Relaxed structures from a DFT study of the bcc Mo(110) / bcc W(110) junction

They can include metastable forms and reference structures, such as a clean host or a free molecule. Learned potentials proposed many of the starting structures, and made any amorphous part.

The stack (Mo40W40), relaxed in r2SCAN under constraints:
80
Lattice="6.3198 0 0 0 8.9375 0 0 0 34" pbc="T T F"
Mo 1.58 0 6.5
Mo 4.74 0 6.5
Mo 0 2.234 6.5
Mo 3.16 2.234 6.5
Mo 1.58 4.469 6.5
Mo 4.74 4.469 6.5
Mo 0 6.703 6.5
Mo 3.16 6.703 6.5
Mo 0 0 8.722
Mo 3.16 0 8.722
Mo 1.58 2.234 8.722
Mo 4.74 2.234 8.722
Mo 0 4.469 8.722
Mo 3.16 4.469 8.722
Mo 1.58 6.703 8.722
Mo 4.74 6.703 8.722
Mo 1.58 0 10.946
Mo 4.74 0 10.946
Mo 0 2.234 10.946
Mo 3.16 2.234 10.946
Mo 1.58 4.469 10.946
Mo 4.74 4.469 10.946
Mo 0 6.703 10.946
Mo 3.16 6.703 10.946
Mo 0 0 13.172
Mo 3.16 0 13.172
Mo 1.58 2.234 13.172
Mo 4.74 2.234 13.171
Mo 0 4.468 13.172
Mo 3.16 4.468 13.172
Mo 1.58 6.703 13.172
Mo 4.74 6.703 13.172
Mo 1.581 -0.001 15.397
Mo 4.74 -0.001 15.397
Mo 0.001 2.234 15.397
Mo 3.161 2.234 15.397
Mo 1.581 4.468 15.397
Mo 4.74 4.468 15.397
Mo 0.001 6.702 15.397
Mo 3.161 6.702 15.397
W 0.001 -0.001 17.628
W 3.161 -0.001 17.628
W 1.581 2.234 17.627
W 4.741 2.234 17.627
W 0.001 4.468 17.627
W 3.161 4.468 17.627
W 1.581 6.702 17.628
W 4.741 6.702 17.627
W 1.581 -0.001 19.874
W 4.741 -0.001 19.874
W 0.001 2.234 19.874
W 3.161 2.234 19.874
W 1.581 4.468 19.874
W 4.741 4.468 19.874
W 0.001 6.702 19.874
W 3.161 6.702 19.874
W 0.001 -0.001 22.117
W 3.161 -0.001 22.117
W 1.581 2.234 22.117
W 4.741 2.234 22.117
W 0.001 4.468 22.117
W 3.161 4.468 22.117
W 1.581 6.703 22.117
W 4.741 6.703 22.117
W 1.581 0 24.365
W 4.741 0 24.365
W 0.001 2.235 24.365
W 3.161 2.235 24.365
W 1.581 4.469 24.365
W 4.741 4.469 24.365
W 0.001 6.703 24.365
W 3.161 6.703 24.365
W 0.001 0 26.611
W 3.161 0 26.611
W 1.581 2.235 26.611
W 4.741 2.235 26.611
W 0.001 4.469 26.611
W 3.161 4.469 26.611
W 1.581 6.703 26.611
W 4.741 6.703 26.611

The stack (Mo40W40), relaxed in r2SCAN under constraints:
80
Lattice="6.3198 0 0 0 8.9375 0 0 0 34" pbc="T T F"
Mo 1.58 0 6.5
Mo 4.74 0 6.5
Mo 0 2.234 6.5
Mo 3.16 2.234 6.5
Mo 1.58 4.469 6.5
Mo 4.74 4.469 6.5
Mo 0 6.703 6.5
Mo 3.16 6.703 6.5
Mo 0 0 8.722
Mo 3.16 0 8.722
Mo 1.58 2.234 8.722
Mo 4.74 2.234 8.722
Mo 0 4.469 8.722
Mo 3.16 4.469 8.722
Mo 1.58 6.703 8.722
Mo 4.74 6.703 8.722
Mo 1.58 0 10.946
Mo 4.74 0 10.947
Mo 0 2.234 10.947
Mo 3.16 2.235 10.946
Mo 1.58 4.468 10.944
Mo 4.74 4.469 10.946
Mo 0 6.704 10.944
Mo 3.16 6.702 10.943
Mo 0 0.001 13.176
Mo 1.581 2.233 13.174
Mo 4.739 2.235 13.177
Mo 0.001 4.467 13.173
Mo 3.159 4.47 13.171
Mo 1.58 6.704 13.169
Mo 4.74 6.702 13.171
Mo 3.16 8.936 13.172
Mo 1.583 0.001 15.401
Mo 4.739 0.001 15.402
W 0.002 2.231 15.404
Mo 3.159 2.235 15.403
Mo 1.581 4.467 15.401
W 4.74 4.467 15.402
W 0.002 6.707 15.399
W 3.159 6.702 15.399
W 0.001 0.004 17.629
Mo 3.161 0.001 17.632
Mo 1.582 2.234 17.633
Mo 4.739 2.235 17.631
Mo 0.001 4.466 17.632
W 3.159 4.467 17.634
W 1.581 6.704 17.635
W 4.741 6.702 17.633
W 1.582 0 19.874
W 4.74 0 19.873
W 0.001 2.233 19.871
W 3.161 2.236 19.872
W 1.58 4.469 19.876
W 4.742 4.469 19.875
W 0.001 6.705 19.877
W 3.161 6.701 19.878
W 0.001 0 22.116
W 3.161 0 22.116
W 1.581 2.234 22.115
W 4.741 2.234 22.115
W 0.001 4.469 22.117
W 3.161 4.469 22.116
W 1.581 6.704 22.118
W 4.741 6.703 22.118
W 1.581 0 24.365
W 4.741 0 24.365
W 0.001 2.235 24.365
W 3.161 2.235 24.365
W 1.581 4.469 24.365
W 4.741 4.469 24.365
W 0.001 6.703 24.365
W 3.161 6.703 24.365
W 0.001 0 26.611
W 3.161 0 26.611
W 1.581 2.235 26.611
W 4.741 2.235 26.611
W 0.001 4.469 26.611
W 3.161 4.469 26.611
W 1.581 6.703 26.611
W 4.741 6.703 26.611

The stack (Mo40W40), relaxed in r2SCAN under constraints:
80
Lattice="6.3198 0 0 0 8.9375 0 0 0 34" pbc="T T F"
Mo 1.58 0 6.5
Mo 4.74 0 6.5
Mo 0 2.234 6.5
Mo 3.16 2.234 6.5
Mo 1.58 4.469 6.5
Mo 4.74 4.469 6.5
Mo 0 6.703 6.5
Mo 3.16 6.703 6.5
Mo 0 0 8.722
Mo 3.16 0 8.722
Mo 1.58 2.234 8.722
Mo 4.74 2.234 8.722
Mo 0 4.469 8.722
Mo 3.16 4.469 8.722
Mo 1.58 6.703 8.722
Mo 4.74 6.703 8.722
Mo 1.58 0 10.944
Mo 4.74 0 10.944
Mo 0 2.234 10.945
Mo 3.16 2.234 10.948
Mo 1.58 4.468 10.947
Mo 4.74 4.468 10.947
Mo 0 6.704 10.943
Mo 3.16 6.704 10.946
Mo 0 -0.001 13.17
Mo 3.16 0 13.176
Mo 1.58 2.235 13.175
Mo 4.741 2.235 13.175
Mo 0 4.469 13.17
Mo 3.16 4.469 13.175
Mo 1.58 6.702 13.171
Mo 4.741 6.702 13.171
W 1.578 0 15.403
W 4.743 0 15.403
Mo 0.001 2.235 15.403
W 3.161 2.237 15.404
Mo 1.578 4.468 15.4
Mo 4.743 4.468 15.4
Mo 0.001 6.702 15.4
W 3.161 6.7 15.4
Mo 0.001 0.001 17.637
Mo 3.161 0.001 17.632
Mo 1.58 2.233 17.633
Mo 4.742 2.233 17.633
W 0.001 4.466 17.632
W 3.161 4.466 17.627
W 1.579 6.705 17.632
W 4.742 6.705 17.632
W 1.581 0 19.874
W 4.741 0 19.874
W 0.001 2.234 19.874
W 3.161 2.234 19.872
W 1.581 4.469 19.875
W 4.741 4.469 19.875
W 0.001 6.703 19.878
W 3.161 6.703 19.876
W 0.001 0 22.116
W 3.161 0 22.116
W 1.581 2.235 22.115
W 4.741 2.235 22.115
W 0.001 4.469 22.117
W 3.161 4.469 22.117
W 1.581 6.703 22.118
W 4.741 6.703 22.118
W 1.581 0 24.365
W 4.741 0 24.365
W 0.001 2.235 24.365
W 3.161 2.235 24.365
W 1.581 4.469 24.365
W 4.741 4.469 24.365
W 0.001 6.703 24.365
W 3.161 6.703 24.365
W 0.001 0 26.611
W 3.161 0 26.611
W 1.581 2.235 26.611
W 4.741 2.235 26.611
W 0.001 4.469 26.611
W 3.161 4.469 26.611
W 1.581 6.703 26.611
W 4.741 6.703 26.611

The stack (Mo40W40), relaxed in r2SCAN under constraints:
80
Lattice="6.3198 0 0 0 8.9375 0 0 0 34" pbc="T T F"
Mo 1.58 0 6.5
Mo 4.74 0 6.5
Mo 0 2.234 6.5
Mo 3.16 2.234 6.5
Mo 1.58 4.469 6.5
Mo 4.74 4.469 6.5
Mo 0 6.703 6.5
Mo 3.16 6.703 6.5
Mo 0 0 8.722
Mo 3.16 0 8.722
Mo 1.58 2.234 8.722
Mo 4.74 2.234 8.722
Mo 0 4.469 8.722
Mo 3.16 4.469 8.722
Mo 1.58 6.703 8.722
Mo 4.74 6.703 8.722
Mo 1.58 0 10.945
Mo 4.74 0.001 10.947
Mo 0 2.234 10.946
Mo 3.16 2.235 10.944
Mo 1.58 4.469 10.944
Mo 4.74 4.468 10.945
Mo 0 6.703 10.947
Mo 3.16 6.703 10.946
Mo 0.001 0.001 13.175
Mo 1.581 2.236 13.17
Mo 4.739 2.233 13.174
Mo 0 4.468 13.173
Mo 3.16 4.47 13.171
Mo 1.58 6.702 13.173
Mo 4.74 6.704 13.175
Mo 3.159 8.936 13.171
W 4.737 0 15.402
W 0.003 2.231 15.402
Mo 3.159 2.235 15.401
W 1.581 4.472 15.401
W 4.74 4.468 15.401
Mo 0.001 6.706 15.402
Mo 3.16 6.702 15.402
Mo 1.582 8.935 15.401
W 0.002 0.001 17.63
Mo 1.582 2.235 17.635
W 4.739 2.233 17.631
Mo 0.001 4.468 17.633
W 3.161 4.47 17.635
W 1.581 6.702 17.631
Mo 4.741 6.704 17.63
Mo 3.159 8.937 17.633
W 4.74 0.002 19.873
W 0.002 2.233 19.874
W 3.16 2.236 19.876
W 1.58 4.47 19.876
W 4.742 4.467 19.875
W 0 6.705 19.873
W 3.162 6.701 19.874
W 1.582 8.936 19.874
W 0.001 0 22.116
W 3.161 0 22.117
W 1.581 2.234 22.117
W 4.741 2.234 22.116
W 0.001 4.469 22.117
W 3.161 4.469 22.117
W 1.581 6.703 22.116
W 4.741 6.704 22.116
W 1.581 0 24.365
W 4.741 0 24.365
W 0.001 2.235 24.365
W 3.161 2.235 24.365
W 1.581 4.469 24.365
W 4.741 4.469 24.365
W 0.001 6.703 24.365
W 3.161 6.703 24.365
W 0.001 0 26.611
W 3.161 0 26.611
W 1.581 2.235 26.611
W 4.741 2.235 26.611
W 0.001 4.469 26.611
W 3.161 4.469 26.611
W 1.581 6.703 26.611
W 4.741 6.703 26.611

One of the parted halves (Mo40), relaxed in r2SCAN with the first 16 atoms held:
40
Lattice="6.3198 0 0 0 8.9375 0 0 0 34" pbc="T T F"
Mo 1.58 0 6.5
Mo 4.74 0 6.5
Mo 0 2.234 6.5
Mo 3.16 2.234 6.5
Mo 1.58 4.469 6.5
Mo 4.74 4.469 6.5
Mo 0 6.703 6.5
Mo 3.16 6.703 6.5
Mo 0 0 8.722
Mo 3.16 0 8.722
Mo 1.58 2.234 8.722
Mo 4.74 2.234 8.722
Mo 0 4.469 8.722
Mo 3.16 4.469 8.722
Mo 1.58 6.703 8.722
Mo 4.74 6.703 8.722
Mo 1.58 0 10.947
Mo 4.74 0 10.947
Mo 0 2.234 10.947
Mo 3.16 2.234 10.946
Mo 1.58 4.469 10.946
Mo 4.739 4.469 10.947
Mo 0 6.703 10.947
Mo 3.16 6.703 10.946
Mo 0 0 13.183
Mo 3.16 0 13.182
Mo 1.58 2.235 13.182
Mo 4.74 2.234 13.183
Mo 0 4.468 13.183
Mo 3.16 4.469 13.183
Mo 1.579 6.703 13.183
Mo 4.739 6.703 13.183
Mo 1.58 0 15.294
Mo 4.74 -0.001 15.295
Mo 3.159 2.233 15.295
Mo 6.319 2.235 15.295
Mo 1.58 4.467 15.295
Mo 4.74 4.47 15.295
Mo 3.158 6.704 15.294
Mo 6.319 6.703 15.294

One of the parted halves (W40), relaxed in r2SCAN with the first 16 atoms held:
40
Lattice="6.3198 0 0 0 8.9375 0 0 0 34" pbc="T T F"
W 1.581 0 24.365
W 4.741 0 24.365
W 0.001 2.235 24.365
W 3.161 2.235 24.365
W 1.581 4.469 24.365
W 4.741 4.469 24.365
W 0.001 6.703 24.365
W 3.161 6.703 24.365
W 0.001 0 26.611
W 3.161 0 26.611
W 1.581 2.235 26.611
W 4.741 2.235 26.611
W 0.001 4.469 26.611
W 3.161 4.469 26.611
W 1.581 6.703 26.611
W 4.741 6.703 26.611
W 0 -0.001 17.7
W 1.58 2.234 17.7
W 4.741 2.233 17.7
W 0.001 4.468 17.699
W 3.161 4.467 17.7
W 1.581 6.702 17.7
W 4.741 6.702 17.7
W 3.16 8.937 17.7
W 1.581 -0.001 19.867
W 4.741 -0.001 19.868
W 0.001 2.234 19.868
W 3.161 2.234 19.868
W 1.581 4.468 19.868
W 4.741 4.468 19.868
W 0.001 6.702 19.868
W 3.161 6.703 19.867
W 0.001 0 22.118
W 3.161 0 22.117
W 1.581 2.234 22.117
W 4.741 2.234 22.118
W 0.001 4.469 22.117
W 3.161 4.469 22.117
W 1.581 6.703 22.117
W 4.741 6.703 22.117
